Relaxed structures: RaMg2S3

In RaMg2S3, a fraction x of the S atoms was replaced by Se. Every composition used one cell of 12 atoms with 6 of these sites, and the atoms and the lattice relaxed.

RaMg2SeS2 (Immm), relaxed in HSE06:
{"group": "Immm", "cell": {"a": 4.216, "b": 5.313, "c": 13.316}, "sites": [["Mg", "4i", 0, 0, 0.3042], ["Ra", "2a", 0, 0, 0], ["S", "4j", 0, 0.5, 0.2966], ["Se", "2c", 0, 0, 0.5]]}

RaMg2SeS2 (Immm), relaxed in PBEsol:
{"group": "Immm", "cell": {"a": 4.169, "b": 5.277, "c": 13.269}, "sites": [["Mg", "4i", 0, 0, 0.3043], ["Ra", "2a", 0, 0, 0], ["S", "4j", 0, 0.5, 0.2992], ["Se", "2c", 0, 0, 0.5]]}

Ra2Mg4Se3S3 (C2), relaxed in PBEsol:
{"group": "C2", "cell": {"a": 6.778, "b": 13.365, "c": 6.778, "beta": 103.49}, "sites": [["Mg", "4c", 0.2448, 0.9426, 0.2439], ["Mg", "4c", 0.2449, 0.0542, 0.7562], ["Ra", "4c", 0.2472, 0.2533, 0.2519], ["S", "2a", 0, 0.0485, 0], ["S", "2a", 0, 0.4507, 0], ["S", "2b", 0, 0.9504, 0.5], ["Se", "2b", 0, 0.5513, 0.5], ["Se", "4c", 0.2488, 0.7494, 0.2461]]}

Ra2Mg4Se3S3 (C2), relaxed in r2SCAN:
{"group": "C2", "cell": {"a": 6.857, "b": 13.402, "c": 6.857, "beta": 103.16}, "sites": [["Mg", "4c", 0.245, 0.0543, 0.7562], ["Mg", "4c", 0.2452, 0.9428, 0.244], ["Ra", "4c", 0.2476, 0.2532, 0.2522], ["S", "2a", 0, 0.045, 0], ["S", "2a", 0, 0.4539, 0], ["S", "2b", 0, 0.9535, 0.5], ["Se", "2b", 0, 0.5482, 0.5], ["Se", "4c", 0.2493, 0.7495, 0.2458]]}

Ra2Mg4Se5S (C2), relaxed in PBEsol:
{"group": "C2", "cell": {"a": 6.887, "b": 13.544, "c": 6.887, "beta": 103.73}, "sites": [["Mg", "4c", 0.2442, 0.557, 0.2435], ["Mg", "4c", 0.2449, 0.4398, 0.7563], ["Ra", "4c", 0.2473, 0.2527, 0.2514], ["S", "2a", 0, 0.4508, 0], ["Se", "2a", 0, 0.0511, 0], ["Se", "2b", 0, 0.5513, 0.5], ["Se", "2b", 0, 0.9488, 0.5], ["Se", "4c", 0.2487, 0.7494, 0.2461]]}

Ra2Mg4Se5S (C2), relaxed in r2SCAN:
{"group": "C2", "cell": {"a": 6.971, "b": 13.568, "c": 6.97, "beta": 103.4}, "sites": [["Mg", "4c", 0.2446, 0.5571, 0.2436], ["Mg", "4c", 0.2447, 0.4401, 0.7566], ["Ra", "4c", 0.2474, 0.2525, 0.252], ["S", "2a", 0, 0.4541, 0], ["Se", "2a", 0, 0.0478, 0], ["Se", "2b", 0, 0.5482, 0.5], ["Se", "2b", 0, 0.9516, 0.5], ["Se", "4c", 0.2495, 0.7496, 0.2457]]}

RaMg2Se3 (Immm), relaxed in HSE06:
{"group": "Immm", "cell": {"a": 4.338, "b": 5.51, "c": 13.649}, "sites": [["Mg", "4i", 0, 0, 0.3099], ["Ra", "2a", 0, 0, 0], ["Se", "2c", 0, 0, 0.5], ["Se", "4j", 0, 0.5, 0.2988]]}

RaMg2Se3 (Immm), relaxed in PBEsol:
{"group": "Immm", "cell": {"a": 4.282, "b": 5.465, "c": 13.63}, "sites": [["Mg", "4i", 0, 0, 0.3101], ["Ra", "2a", 0, 0, 0], ["Se", "2c", 0, 0, 0.5], ["Se", "4j", 0, 0.5, 0.3012]]}

RaMg2Se3 (Immm), relaxed in r2SCAN:
{"group": "Immm", "cell": {"a": 4.348, "b": 5.519, "c": 13.65}, "sites": [["Mg", "4i", 0, 0, 0.31], ["Ra", "2a", 0, 0, 0], ["Se", "2c", 0, 0, 0.5], ["Se", "4j", 0, 0.5, 0.2981]]}
